Relaxed surfaces of N15HfY14OCa (Pmma)

Miller indices refer to the conventional cell with roughly a = 6.9 Å, b = 3.4 Å, c = 38.9 Å. A slab's termination, or an adsorbate's site, needn't be the most stable one. Unless it was free, the lattice is the bulk crystal's, which may come from another functional.

A (001) slab with Ca2O2 beyond the crystal's formula (Ca4Hf2N30O4Y28), relaxed in r2SCAN+rVV10:
68
Lattice="3.4257 0 0 0 6.8638 0 0 0 54.1542" pbc="T T F"
Ca 1.713 0 7.683
O 0 1.716 7.735
Ca 1.713 3.432 7.683
O 0 5.148 7.734
N 1.713 0 10.092
Y 0 1.716 10.081
N 1.713 3.432 10.092
Y 0 5.148 10.081
Y 1.713 0 12.524
N 0 1.716 12.528
Y 1.713 3.432 12.524
N 0 5.148 12.529
Y 0 1.716 14.968
N 1.713 3.433 14.986
Y 0 5.148 14.968
N 1.713 6.863 14.986
Y 1.713 0.002 17.409
N 0 1.716 17.441
Y 1.713 3.43 17.409
N 0 5.148 17.449
Y 0 5.148 19.837
Y 0 1.716 19.851
N 1.713 3.441 19.897
N 1.713 6.855 19.897
N 0 1.716 22.346
Y 1.713 3.436 22.294
Y 1.713 6.86 22.294
N 0 5.148 22.466
Y 0 1.716 24.688
N 1.713 3.56 24.701
Hf 0 5.148 24.677
N 1.713 6.735 24.701
N 0 5.148 26.98
Y 1.713 0 27.077
Y 1.713 3.432 27.077
N 0 1.716 27.175
N 1.713 0.129 29.453
Hf 0 1.716 29.477
N 1.713 3.303 29.453
Y 0 5.148 29.466
N 0 1.716 31.688
N 0 5.148 31.808
Y 1.713 0.004 31.86
Y 1.713 3.428 31.86
N 1.713 0.009 34.257
Y 0 1.716 34.317
N 1.713 3.423 34.257
Y 0 5.148 34.303
N 0 1.716 36.705
Y 1.713 3.434 36.745
N 0 5.148 36.713
Y 1.713 6.862 36.745
N 1.713 0.001 39.168
Y 0 1.716 39.186
N 1.713 3.431 39.168
Y 0 5.148 39.186
Y 1.713 0 41.63
N 0 1.716 41.626
Y 1.713 3.432 41.63
N 0 5.148 41.626
N 1.713 0 44.062
Y 0 1.716 44.073
N 1.713 3.432 44.062
Y 0 5.148 44.073
O 0 1.716 46.42
O 0 5.148 46.42
Ca 1.713 0 46.471
Ca 1.713 3.432 46.471

A (001) slab with Ca5HfN13Y14O5 beyond the crystal's formula (Ca12Hf8N118O12Y112), relaxed in r2SCAN+rVV10:
262
Lattice="3.4257 0 0 0 13.7276 0 0 0 93.008" pbc="T T F"
Ca 1.713 13.724 7.537
Ca 1.713 3.451 7.63
Ca 1.713 10.269 7.629
O 0 5.139 7.74
Ca 1.713 6.86 7.654
O 0 8.581 7.74
O 0 1.693 7.771
O 0 12.027 7.771
Y 0 1.849 10.076
N 1.713 3.402 10.067
Y 0 5.182 10.091
N 1.713 6.86 10.071
Y 0 8.539 10.09
N 1.713 10.318 10.067
Y 0 11.872 10.075
N 0 1.705 12.478
N 0 5.143 12.505
N 0 8.579 12.504
N 0 12.016 12.478
Y 1.713 3.439 12.562
Y 1.713 6.861 12.555
Y 1.713 10.283 12.562
Y 1.713 13.724 12.613
Y 0 1.724 15.007
N 1.713 3.426 14.971
Y 0 5.149 14.996
N 1.713 6.86 14.974
Y 0 8.573 14.995
N 1.713 10.298 14.971
Y 0 11.998 15.008
N 1.713 13.724 14.954
Y 1.713 -0.001 17.434
N 0 1.712 17.427
Y 1.713 3.432 17.431
N 0 5.145 17.44
Y 1.713 6.863 17.428
N 0 8.578 17.432
Y 1.713 10.288 17.431
N 0 12.011 17.435
Y 0 5.147 19.849
Y 0 1.715 19.862
N 1.713 3.438 19.892
N 1.713 6.853 19.894
Y 0 8.577 19.861
N 1.713 10.303 19.892
Y 0 12.009 19.85
N 1.713 13.717 19.889
N 0 1.714 22.342
Y 1.713 3.434 22.297
Y 1.713 6.858 22.298
N 0 8.578 22.344
Y 1.713 10.298 22.297
Y 1.713 13.722 22.297
N 0 5.146 22.461
N 0 12.01 22.459
Y 0 1.714 24.689
N 1.713 3.559 24.701
Hf 0 5.146 24.679
N 1.713 6.733 24.702
Y 0 8.578 24.689
N 1.713 10.423 24.701
Hf 0 12.01 24.678
N 1.713 13.597 24.701
N 0 5.146 26.978
N 0 12.01 26.978
Y 1.713 -0.001 27.077
Y 1.713 3.43 27.077
Y 1.713 6.863 27.078
Y 1.713 10.294 27.077
N 0 1.715 27.174
N 0 8.578 27.174
N 1.713 0.127 29.453
Hf 0 1.715 29.478
N 1.713 3.302 29.453
Y 0 5.147 29.467
N 1.713 6.991 29.453
Hf 0 8.579 29.478
N 1.713 10.166 29.453
Y 0 12.011 29.467
N 0 1.715 31.688
N 0 8.579 31.688
N 0 5.147 31.809
N 0 12.011 31.808
Y 1.713 0.003 31.862
Y 1.713 3.427 31.862
Y 1.713 6.867 31.862
Y 1.713 10.291 31.862
N 1.713 0.008 34.257
Y 0 1.715 34.321
N 1.713 3.422 34.257
Y 0 5.147 34.306
N 1.713 6.872 34.257
Y 0 8.579 34.321
N 1.713 10.286 34.257
Y 0 12.011 34.306
N 0 1.715 36.707
N 0 5.147 36.714
Y 1.713 6.862 36.75
N 0 8.579 36.707
N 0 12.011 36.714
Y 1.713 3.433 36.75
Y 1.713 10.297 36.75
Y 1.713 13.725 36.75
N 1.713 0 39.168
Y 0 1.716 39.192
N 1.713 3.431 39.168
Y 0 5.147 39.193
N 1.713 6.864 39.168
Y 0 8.579 39.192
N 1.713 10.295 39.168
Y 0 12.011 39.193
Y 1.713 0 41.637
N 0 1.716 41.633
Y 1.713 3.432 41.637
N 0 5.148 41.633
Y 1.713 6.864 41.637
N 0 8.579 41.633
Y 1.713 10.295 41.637
N 0 12.011 41.633
N 1.713 0 44.049
N 1.713 3.432 44.049
N 1.713 6.864 44.049
N 1.713 10.295 44.049
Y 0 1.716 44.075
Y 0 5.148 44.074
Y 0 8.58 44.075
Y 0 12.011 44.075
Ca 1.713 0 46.504
O 0 1.716 46.504
Ca 1.713 3.432 46.504
O 0 5.148 46.504
Ca 1.713 6.864 46.504
O 0 8.58 46.504
Ca 1.713 10.296 46.504
O 0 12.012 46.504
Y 0 1.716 48.934
Y 0 5.148 48.934
Y 0 8.58 48.934
Y 0 12.012 48.934
N 1.713 0 48.959
N 1.713 3.432 48.959
N 1.713 6.864 48.959
N 1.713 10.296 48.959
Y 1.713 0 51.371
N 0 1.716 51.375
Y 1.713 3.432 51.371
N 0 5.148 51.375
Y 1.713 6.864 51.371
N 0 8.58 51.375
Y 1.713 10.296 51.371
N 0 12.012 51.375
N 1.713 0 53.84
Y 0 1.716 53.815
N 1.713 3.433 53.84
Y 0 5.148 53.816
N 1.713 6.863 53.84
Y 0 8.58 53.815
N 1.713 10.297 53.84
Y 0 12.012 53.816
Y 1.713 0.002 56.258
N 0 1.716 56.294
Y 1.713 3.431 56.258
N 0 5.148 56.301
Y 1.713 6.866 56.258
N 0 8.58 56.294
Y 1.713 10.294 56.258
N 0 12.012 56.301
Y 0 1.717 58.702
Y 0 5.149 58.687
Y 0 8.58 58.702
Y 0 12.012 58.687
N 1.713 3.442 58.751
N 1.713 6.855 58.751
N 1.713 10.306 58.751
N 1.713 13.719 58.751
Y 1.713 3.437 61.146
Y 1.713 6.861 61.146
Y 1.713 10.301 61.146
Y 1.713 13.725 61.146
N 0 1.717 61.2
N 0 8.581 61.199
N 0 5.149 61.32
N 0 12.013 61.32
Y 0 1.717 63.542
Hf 0 5.149 63.53
Y 0 8.581 63.541
Hf 0 12.013 63.53
N 1.713 3.561 63.555
N 1.713 6.736 63.555
N 1.713 10.425 63.555
N 1.713 13.6 63.555
N 0 5.149 65.834
N 0 12.013 65.834
Y 1.713 0.001 65.931
Y 1.713 3.433 65.931
Y 1.713 6.865 65.93
Y 1.713 10.297 65.931
N 0 1.717 66.03
N 0 8.581 66.03
N 1.713 0.131 68.307
Hf 0 1.717 68.33
N 1.713 3.304 68.307
Y 0 5.149 68.319
N 1.713 6.995 68.306
Hf 0 8.581 68.329
N 1.713 10.169 68.307
Y 0 12.013 68.319
N 0 1.718 70.549
N 0 8.581 70.547
Y 1.713 0.006 70.711
Y 1.713 3.43 70.711
N 0 5.15 70.664
Y 1.713 6.869 70.71
Y 1.713 10.293 70.711
N 0 12.014 70.666
N 1.713 0.01 73.119
N 1.713 3.424 73.116
Y 0 5.151 73.147
N 1.713 6.874 73.114
N 1.713 10.289 73.116
Y 0 12.013 73.146
Y 0 1.719 73.158
Y 0 8.581 73.159
Y 1.713 0.001 75.574
N 0 1.717 75.573
Y 1.713 3.439 75.577
N 0 5.149 75.576
Y 1.713 6.865 75.58
N 0 8.582 75.568
Y 1.713 10.296 75.577
N 0 12.015 75.581
Y 0 1.73 78
N 1.713 3.429 78.037
Y 0 5.154 78.013
N 1.713 6.867 78.034
Y 0 8.578 78.012
N 1.713 10.302 78.037
Y 0 12.003 78.001
N 1.713 0.004 78.054
Y 1.713 0.003 80.395
Y 1.713 3.445 80.446
Y 1.713 10.289 80.446
N 0 1.712 80.53
N 0 5.149 80.504
Y 1.713 6.867 80.453
N 0 8.585 80.503
N 0 12.022 80.53
Y 0 1.856 82.933
N 1.713 3.409 82.941
Y 0 5.189 82.918
N 1.713 6.867 82.937
Y 0 8.546 82.918
N 1.713 10.325 82.941
Y 0 11.879 82.932
O 0 1.7 85.237
O 0 12.035 85.237
O 0 5.147 85.268
O 0 8.588 85.268
Ca 1.713 3.459 85.379
Ca 1.713 6.868 85.355
Ca 1.713 10.277 85.378
Ca 1.713 0.004 85.471

A (001) slab with Ca5HfN11Y14O5 beyond the crystal's formula (Ca12Hf8N116O12Y112), relaxed in r2SCAN+rVV10:
260
Lattice="3.4257 0 0 0 13.7276 0 0 0 93.008" pbc="T T F"
Ca 1.713 3.449 7.508
Ca 1.713 13.708 7.509
Ca 1.713 6.88 7.631
Ca 1.713 10.276 7.631
O 0 8.578 7.743
O 0 1.714 7.848
O 0 5.117 7.779
O 0 12.04 7.778
Y 0 1.715 10.092
Y 0 5.286 10.089
N 1.713 6.844 10.064
Y 0 8.578 10.103
N 1.713 10.312 10.064
Y 0 11.871 10.089
N 0 1.715 12.441
N 0 5.134 12.476
N 0 8.578 12.501
N 0 12.023 12.475
Y 1.713 3.44 12.629
Y 1.713 6.872 12.579
Y 1.713 10.285 12.579
Y 1.713 13.717 12.628
N 1.713 0.003 14.956
Y 0 1.715 15.042
N 1.713 3.426 14.956
Y 0 5.16 15.027
N 1.713 6.857 14.973
Y 0 8.579 15.013
N 1.713 10.3 14.973
Y 0 11.997 15.027
N 0 1.715 17.428
N 0 5.145 17.44
Y 1.713 6.868 17.445
N 0 8.579 17.437
Y 1.713 10.29 17.445
N 0 12.013 17.44
Y 1.713 3.434 17.454
Y 1.713 13.724 17.454
Y 0 1.715 19.875
N 1.713 3.439 19.895
Y 0 5.149 19.862
N 1.713 6.854 19.899
Y 0 8.579 19.871
N 1.713 10.304 19.899
Y 0 12.009 19.862
N 1.713 13.719 19.895
N 0 1.715 22.348
Y 1.713 3.436 22.305
Y 1.713 6.86 22.304
Y 1.713 10.299 22.304
Y 1.713 13.723 22.305
N 0 8.579 22.351
N 0 5.147 22.464
N 0 12.011 22.464
Y 0 1.715 24.695
N 1.713 3.56 24.707
Hf 0 5.147 24.685
N 1.713 6.734 24.707
Y 0 8.579 24.696
N 1.713 10.424 24.707
Hf 0 12.011 24.685
N 1.713 13.598 24.706
N 0 5.147 26.982
N 0 12.011 26.982
Y 1.713 0 27.083
Y 1.713 3.431 27.083
Y 1.713 6.864 27.083
Y 1.713 10.295 27.083
N 0 1.715 27.179
N 0 8.579 27.179
N 1.713 0.128 29.457
Hf 0 1.716 29.483
N 1.713 3.303 29.457
Y 0 5.147 29.472
N 1.713 6.992 29.457
Hf 0 8.579 29.484
N 1.713 10.167 29.457
Y 0 12.011 29.472
N 0 1.715 31.693
N 0 8.579 31.693
N 0 5.147 31.813
N 0 12.011 31.813
Y 1.713 0.003 31.866
Y 1.713 3.428 31.866
Y 1.713 6.867 31.866
Y 1.713 10.291 31.866
N 1.713 0.009 34.261
Y 0 1.716 34.324
N 1.713 3.422 34.26
Y 0 5.148 34.309
N 1.713 6.872 34.261
Y 0 8.579 34.323
N 1.713 10.286 34.261
Y 0 12.011 34.309
N 0 1.716 36.709
N 0 5.147 36.717
N 0 8.579 36.71
N 0 12.011 36.717
Y 1.713 3.433 36.752
Y 1.713 6.862 36.752
Y 1.713 10.297 36.752
Y 1.713 13.726 36.752
N 1.713 0 39.17
Y 0 1.716 39.194
N 1.713 3.431 39.17
Y 0 5.148 39.195
N 1.713 6.864 39.17
Y 0 8.579 39.194
N 1.713 10.295 39.17
Y 0 12.011 39.195
Y 1.713 0 41.638
N 0 1.716 41.634
Y 1.713 3.432 41.638
N 0 5.148 41.634
Y 1.713 6.864 41.638
N 0 8.579 41.634
Y 1.713 10.295 41.638
N 0 12.011 41.634
N 1.713 0 44.05
N 1.713 3.431 44.05
N 1.713 6.863 44.05
N 1.713 10.295 44.05
Y 0 1.716 44.075
Y 0 5.148 44.075
Y 0 8.579 44.075
Y 0 12.011 44.075
Ca 1.713 0 46.504
O 0 1.716 46.504
Ca 1.713 3.432 46.504
O 0 5.148 46.504
Ca 1.713 6.864 46.504
O 0 8.58 46.504
Ca 1.713 10.296 46.504
O 0 12.012 46.504
Y 0 1.716 48.933
Y 0 5.148 48.933
Y 0 8.58 48.933
Y 0 12.012 48.933
N 1.713 0 48.958
N 1.713 3.432 48.958
N 1.713 6.864 48.958
N 1.713 10.296 48.958
Y 1.713 0 51.37
N 0 1.716 51.374
Y 1.713 3.432 51.37
N 0 5.148 51.374
Y 1.713 6.864 51.37
N 0 8.58 51.374
Y 1.713 10.296 51.37
N 0 12.012 51.374
N 1.713 0 53.838
Y 0 1.716 53.813
N 1.713 3.433 53.838
Y 0 5.148 53.814
N 1.713 6.863 53.838
Y 0 8.58 53.813
N 1.713 10.297 53.838
Y 0 12.012 53.814
Y 1.713 0.002 56.256
N 0 1.716 56.291
Y 1.713 3.431 56.256
N 0 5.148 56.298
Y 1.713 6.866 56.256
N 0 8.58 56.291
Y 1.713 10.294 56.256
N 0 12.012 56.299
Y 0 1.716 58.699
N 1.713 3.441 58.747
Y 0 5.148 58.685
N 1.713 6.855 58.747
Y 0 8.58 58.699
N 1.713 10.305 58.748
Y 0 12.012 58.684
N 1.713 13.719 58.748
Y 1.713 3.436 61.142
Y 1.713 6.86 61.142
Y 1.713 10.3 61.142
Y 1.713 13.724 61.142
N 0 1.716 61.195
N 0 8.58 61.195
N 0 5.148 61.315
N 0 12.012 61.315
Y 0 1.716 63.536
Hf 0 5.148 63.524
Y 0 8.58 63.536
Hf 0 12.012 63.525
N 1.713 3.561 63.551
N 1.713 6.736 63.551
N 1.713 10.424 63.551
N 1.713 13.599 63.551
N 0 5.148 65.829
N 0 12.012 65.829
Y 1.713 0 65.925
Y 1.713 3.433 65.925
Y 1.713 6.864 65.925
Y 1.713 10.297 65.925
N 0 1.716 66.026
N 0 8.58 66.026
N 1.713 0.13 68.302
Hf 0 1.716 68.323
N 1.713 3.303 68.301
Y 0 5.148 68.312
N 1.713 6.994 68.301
Hf 0 8.58 68.323
N 1.713 10.167 68.301
Y 0 12.012 68.313
N 0 1.717 70.544
N 0 8.58 70.544
Y 1.713 0.005 70.703
Y 1.713 3.429 70.704
N 0 5.148 70.657
Y 1.713 6.868 70.704
Y 1.713 10.292 70.703
N 0 12.012 70.66
N 1.713 0.009 73.113
Y 0 1.719 73.146
N 1.713 3.423 73.109
Y 0 5.148 73.137
N 1.713 6.874 73.109
Y 0 8.578 73.146
N 1.713 10.288 73.113
Y 0 12.012 73.133
Y 1.713 0.004 75.554
N 0 1.714 75.568
Y 1.713 3.438 75.563
N 0 5.149 75.571
Y 1.713 6.859 75.563
N 0 8.583 75.568
Y 1.713 10.293 75.554
N 0 12.012 75.58
Y 0 1.731 77.981
N 1.713 3.427 78.035
Y 0 5.149 77.995
N 1.713 6.871 78.035
Y 0 8.567 77.981
Y 0 12.013 77.966
N 1.713 10.301 78.052
N 1.713 13.724 78.052
Y 1.713 0.01 80.38
Y 1.713 3.442 80.429
Y 1.713 6.856 80.429
Y 1.713 10.288 80.379
N 0 1.705 80.533
N 0 5.149 80.507
N 0 8.594 80.532
N 0 12.013 80.567
Y 0 1.857 82.919
N 1.713 3.415 82.944
Y 0 5.149 82.905
N 1.713 6.883 82.944
Y 0 8.442 82.919
Y 0 12.013 82.916
O 0 1.688 85.23
O 0 8.611 85.229
O 0 12.013 85.16
O 0 5.149 85.265
Ca 1.713 3.451 85.377
Ca 1.713 6.848 85.377
Ca 1.713 0.019 85.499
Ca 1.713 10.279 85.5
